Relaxed structures: Fm-3m GeTe(111) on R-3m Bi2Te2S(0001)

2 cells of GeTe(111) on 2 of Bi2Te2S(0001), with [10-1] along [1-210]; the film is strained by +1.3% and +1.3% in the plane and −1.1% along its normal. The learned potential PET-MAD placed the film on the substrate, for up to three pairs of terminations. DFT then relaxed up to 6 Å on each side of the interface, with the rest of the substrate held and the rest of the film rigid, and the same atoms of each slab alone.

The interface (12 Bi, 14 Ge, 6 S and 26 Te atoms), relaxed in r2SCAN+rVV10:
58
Lattice="4.2592 0 0 0 7.3771 0 0 0 67.2" pbc="T T F"
Te 0.006 0.003 7.103
Te 2.135 3.692 7.103
Bi 2.135 1.235 8.874
Bi 0.005 4.924 8.874
S 0.005 2.462 10.617
S 2.134 6.15 10.617
Bi 0 0 12.341
Bi 2.13 3.689 12.341
Te 2.13 1.23 14.118
Te 0 4.918 14.118
Te 0 2.459 17.297
Te 2.13 6.148 17.297
Bi 0 0 19.075
Bi 2.13 3.689 19.075
S 2.13 1.23 20.805
S 0 4.918 20.805
Bi 0 2.459 22.535
Bi 2.13 6.148 22.535
Te 0 0 24.312
Te 2.13 3.689 24.312
Te 2.13 1.23 27.491
Te 0 4.918 27.491
Bi 0 2.459 29.268
Bi 2.13 6.148 29.268
S 2.125 3.677 31.011
S 4.253 7.371 31.008
Bi 2.117 1.21 32.73
Bi 4.25 4.914 32.769
Te 4.248 2.435 34.535
Te 2.122 6.147 34.545
Ge 2.088 3.559 36.711
Te 2.089 1.169 37.99
Te 4.226 4.841 38.04
Ge 4.217 2.299 39.533
Ge 2.068 5.946 39.983
Te 2.084 3.605 41.498
Te 4.215 7.271 41.464
Ge 2.081 1.09 43.157
Ge 4.211 4.778 43.157
Te 4.211 2.319 44.855
Te 2.081 6.008 44.855
Ge 2.081 3.549 46.553
Ge 4.211 7.237 46.553
Te 2.081 1.09 48.251
Te 4.211 4.778 48.251
Ge 4.211 2.319 49.949
Ge 2.081 6.008 49.949
Te 2.081 3.549 51.647
Te 4.211 7.237 51.647
Ge 2.081 1.09 53.345
Ge 4.211 4.778 53.345
Te 2.084 5.939 55.005
Te 4.213 2.316 55.092
Ge 2.071 3.623 56.544
Ge 4.215 7.272 57.087
Te 2.088 0.995 58.605
Te 4.221 4.767 58.626
Ge 2.086 5.999 59.987

The strained slab of Fm-3m GeTe(111) alone (14 Ge and 14 Te atoms), relaxed in r2SCAN+rVV10:
28
Lattice="4.2592 0 0 0 7.3771 0 0 0 38.4" pbc="T T F"
Ge 2.063 3.556 7.633
Te 2.062 1.19 8.94
Te 4.193 4.82 8.954
Ge 4.192 2.3 10.479
Ge 2.059 5.965 10.948
Te 2.062 3.604 12.429
Te 4.192 7.288 12.407
Ge 2.061 1.099 14.106
Ge 4.191 4.787 14.106
Te 4.191 2.328 15.804
Te 2.061 6.017 15.804
Ge 2.061 3.558 17.502
Ge 4.191 7.246 17.502
Te 2.061 1.099 19.2
Te 4.191 4.787 19.2
Ge 4.191 2.328 20.898
Ge 2.061 6.017 20.898
Te 2.061 3.558 22.596
Te 4.191 7.246 22.596
Ge 2.061 1.099 24.294
Ge 4.191 4.787 24.294
Te 4.193 2.325 26.041
Te 2.065 5.947 25.954
Ge 2.051 3.633 27.494
Ge 4.195 7.281 28.037
Te 2.068 1.004 29.554
Te 4.202 4.776 29.576
Ge 2.066 6.008 30.937
